Relaxed structures: Pm-3m ScPd3(110) on P63/mcm Hf5Ge3(10-10)

2 cells of ScPd3(110) on 1 of Hf5Ge3(10-10), with [1-10] along [0001]; the film is strained by +0.0% and −1.9% in the plane and +0.9% along its normal. The learned potential PET-MAD placed the film on the substrate, for up to three pairs of terminations. DFT then relaxed up to 6 Å on each side of the interface, with the rest of the substrate held and the rest of the film rigid, and the same atoms of each slab alone.

The interface (12 Ge, 20 Hf, 30 Pd and 10 Sc atoms), relaxed in r2SCAN+rVV10:
72
Lattice="5.5015 0 0 0 7.9289 0 0 0 40.32" pbc="T T F"
Ge 4.13 0.931 7.062
Ge 1.373 6.998 7.058
Hf 1.376 1.844 7.156
Hf 4.123 6.084 7.153
Hf 4.126 2.986 8.755
Hf 1.376 4.941 8.754
Hf 2.75 0.001 9.37
Hf 5.5 0 9.371
Ge 1.378 2.422 9.765
Ge 4.129 5.506 9.763
Ge 4.126 1.546 11.278
Ge 1.376 6.382 11.275
Hf 2.75 3.966 11.669
Hf 5.5 3.964 11.671
Hf 1.375 1.001 12.228
Hf 4.126 6.928 12.228
Hf 4.126 2.001 13.961
Ge 1.375 3.087 13.961
Ge 4.126 4.842 13.961
Hf 1.375 5.928 13.961
Hf 4.095 6.964 15.64
Hf 1.36 0.976 15.653
Hf 2.748 3.93 16.233
Hf 5.5 3.953 16.224
Ge 1.342 6.428 16.627
Ge 4.141 1.511 16.718
Ge 4.149 5.573 18.001
Ge 1.324 2.334 18.079
Hf 2.629 7.894 18.685
Hf 1.467 4.885 18.84
Hf 5.375 7.839 18.962
Hf 4.171 3.141 19.098
Pd 0.788 1.854 20.54
Pd 3.473 5.76 20.493
Pd 3.459 1.531 20.822
Pd 0.625 5.84 20.908
Pd 4.811 3.725 21.935
Pd 4.859 7.752 22.114
Sc 2.114 3.772 22.159
Sc 2.055 7.691 22.237
Pd 0.72 1.815 23.442
Pd 3.474 5.723 23.423
Pd 3.478 1.797 23.532
Pd 0.691 5.714 23.572
Pd 2.093 3.759 24.901
Sc 4.833 3.75 24.946
Pd 2.086 7.727 24.914
Sc 4.836 7.736 24.962
Pd 0.712 1.777 26.308
Pd 3.462 1.777 26.308
Pd 0.712 5.742 26.308
Pd 3.462 5.742 26.308
Sc 2.087 3.76 27.723
Pd 4.838 3.76 27.723
Sc 2.087 7.724 27.723
Pd 4.838 7.724 27.723
Pd 0.712 1.778 29.121
Pd 3.466 1.778 29.12
Pd 0.712 5.742 29.121
Pd 3.466 5.743 29.12
Pd 2.088 3.761 30.533
Sc 4.84 3.759 30.515
Pd 2.088 7.726 30.533
Sc 4.84 7.723 30.515
Pd 0.719 1.78 31.991
Pd 3.459 1.778 31.989
Pd 0.719 5.744 31.991
Pd 3.459 5.742 31.989
Sc 2.092 3.762 33.171
Sc 2.092 7.727 33.171
Pd 4.84 3.761 33.256
Pd 4.84 7.726 33.256

The strained slab of Pm-3m ScPd3(110) alone (30 Pd and 10 Sc atoms), relaxed in r2SCAN+rVV10:
40
Lattice="5.5015 0 0 0 7.9289 0 0 0 25.6" pbc="T T F"
Pd 0.665 1.773 6.576
Pd 3.389 1.773 6.577
Pd 0.665 5.738 6.576
Pd 3.389 5.738 6.577
Sc 2.027 3.755 7.87
Pd 4.777 3.755 7.903
Sc 2.027 7.72 7.87
Pd 4.777 7.72 7.903
Pd 0.653 1.773 9.3
Pd 3.4 1.773 9.3
Pd 0.653 5.737 9.3
Pd 3.4 5.737 9.3
Pd 2.027 3.755 10.697
Sc 4.777 3.755 10.685
Pd 2.027 7.72 10.697
Sc 4.777 7.719 10.685
Pd 0.651 1.773 12.083
Pd 3.402 1.773 12.083
Pd 0.651 5.738 12.083
Pd 3.402 5.738 12.083
Sc 2.026 3.755 13.498
Pd 4.777 3.755 13.498
Sc 2.026 7.72 13.498
Pd 4.777 7.72 13.498
Pd 0.651 1.774 14.896
Pd 3.406 1.774 14.895
Pd 0.651 5.738 14.896
Pd 3.406 5.739 14.895
Pd 2.027 3.757 16.308
Sc 4.779 3.755 16.29
Pd 2.027 7.721 16.308
Sc 4.779 7.719 16.29
Pd 0.659 1.776 17.766
Pd 3.398 1.774 17.763
Pd 0.659 5.74 17.766
Pd 3.398 5.738 17.763
Sc 2.032 3.758 18.946
Sc 2.032 7.723 18.946
Pd 4.78 3.757 19.031
Pd 4.78 7.722 19.031

The interface (12 Ge, 20 Hf, 30 Pd and 10 Sc atoms), relaxed in r2SCAN+rVV10:
72
Lattice="5.5015 0 0 0 7.9289 0 0 0 40.32" pbc="T T F"
Hf 4.129 2.806 7.185
Hf 1.371 5.124 7.189
Hf 5.5 0 7.623
Hf 2.748 7.926 7.619
Ge 1.379 2.437 7.723
Ge 4.125 5.49 7.715
Ge 4.121 1.51 9.574
Ge 1.37 6.416 9.573
Hf 2.748 3.966 9.82
Hf 5.499 3.962 9.821
Hf 1.372 1.032 10.432
Hf 4.12 6.893 10.427
Hf 4.126 2.001 12.181
Ge 1.375 3.087 12.181
Ge 4.126 4.842 12.181
Hf 1.375 5.928 12.181
Hf 1.375 1.001 13.914
Hf 4.126 6.928 13.914
Hf 0.001 3.953 14.465
Hf 2.749 3.953 14.465
Ge 4.127 1.552 14.879
Ge 1.376 6.373 14.869
Ge 4.126 5.519 16.32
Ge 1.376 2.391 16.384
Hf 0.002 -0.001 16.773
Hf 2.75 -0.001 16.774
Hf 1.376 4.893 17.33
Hf 4.127 3.039 17.397
Ge 4.127 0.983 18.967
Hf 4.126 5.998 18.97
Ge 1.376 6.878 18.957
Hf 1.376 1.964 19.138
Pd 0.035 4.085 20.201
Pd 2.726 4.08 20.204
Pd 0.004 7.89 20.718
Pd 2.749 7.891 20.718
Pd 1.378 2.096 21.866
Sc 4.129 2.149 21.897
Pd 1.378 5.87 21.907
Sc 4.129 5.911 22.203
Pd 0.014 3.965 23.338
Pd 2.742 3.964 23.338
Pd 0.008 0.064 23.388
Pd 2.749 0.064 23.388
Pd 4.129 2.025 24.753
Sc 1.378 5.979 24.784
Pd 4.129 5.971 24.799
Sc 1.378 2.014 24.854
Pd 0.003 0.032 26.174
Pd 2.754 0.032 26.174
Pd 0.003 3.997 26.174
Pd 2.754 3.997 26.174
Pd 1.378 2.015 27.589
Sc 4.129 2.015 27.589
Pd 1.378 5.979 27.589
Sc 4.129 5.979 27.589
Pd 0.007 0.033 28.987
Pd 2.754 0.033 28.988
Pd 0.007 3.998 28.987
Pd 2.754 3.997 28.988
Sc 1.38 2.014 30.382
Pd 4.13 2.016 30.399
Sc 1.38 5.978 30.382
Pd 4.13 5.981 30.399
Pd 2.761 0.035 31.857
Pd 5.501 0.033 31.855
Pd 2.761 3.999 31.857
Pd 5.501 3.998 31.855
Sc 4.135 2.017 33.038
Sc 4.135 5.982 33.038
Pd 1.381 2.017 33.123
Pd 1.381 5.981 33.123

The interface (12 Ge, 20 Hf, 30 Pd and 10 Sc atoms), relaxed in r2SCAN+rVV10:
72
Lattice="5.5015 0 0 0 7.9289 0 0 0 40.32" pbc="T T F"
Ge 1.372 2.413 6.913
Ge 4.123 5.519 6.916
Hf 2.749 0.007 7.336
Hf 5.498 0 7.335
Hf 4.123 2.96 7.839
Hf 1.369 4.976 7.828
Ge 4.126 0.911 9.623
Hf 1.376 1.995 9.645
Hf 4.124 5.937 9.646
Ge 1.376 7.018 9.62
Hf 4.126 2.974 11.366
Hf 1.375 4.958 11.367
Hf 0 0 11.928
Hf 2.751 0 11.928
Ge 1.375 2.421 12.312
Ge 4.126 5.508 12.312
Ge 4.126 1.543 13.832
Ge 1.375 6.386 13.832
Hf 0 3.965 14.216
Hf 2.751 3.965 14.216
Hf 1.375 0.994 14.817
Hf 4.127 6.94 14.779
Hf 1.378 5.952 16.443
Hf 4.127 2.028 16.469
Ge 4.129 4.86 16.538
Ge 1.375 3.112 16.57
Hf 4.131 6.942 18.273
Hf 1.382 1.214 18.549
Hf 2.756 4.077 18.948
Ge 4.133 1.542 19.023
Hf 5.499 4.082 18.956
Ge 1.382 6.554 18.952
Pd 2.819 6.14 20.845
Pd 5.459 6.144 20.85
Pd 0.056 2.176 20.9
Pd 2.718 2.178 20.902
Pd 4.14 4.18 22.178
Sc 1.39 0.17 22.321
Pd 4.138 0.229 22.255
Sc 1.388 4.197 22.338
Pd 0.004 6.155 23.645
Pd 2.774 6.155 23.644
Pd 0.018 2.214 23.652
Pd 2.761 2.214 23.653
Pd 1.389 0.215 25.047
Sc 4.14 0.229 25.083
Pd 1.389 4.188 25.068
Sc 4.14 4.173 25.095
Pd 0.014 2.2 26.461
Pd 2.765 2.2 26.461
Pd 0.014 6.164 26.461
Pd 2.765 6.164 26.461
Sc 1.389 0.217 27.876
Pd 4.14 0.217 27.876
Sc 1.389 4.182 27.876
Pd 4.14 4.182 27.876
Pd 0.014 2.2 29.274
Pd 2.768 2.201 29.273
Pd 0.014 6.165 29.274
Pd 2.768 6.165 29.273
Pd 1.39 0.219 30.686
Sc 4.142 0.217 30.668
Pd 1.39 4.183 30.686
Sc 4.142 4.181 30.668
Pd 0.021 2.202 32.144
Pd 2.761 2.2 32.141
Pd 0.021 6.167 32.144
Pd 2.761 6.165 32.141
Sc 1.395 0.22 33.324
Sc 1.395 4.185 33.324
Pd 4.142 0.219 33.409
Pd 4.142 4.184 33.409
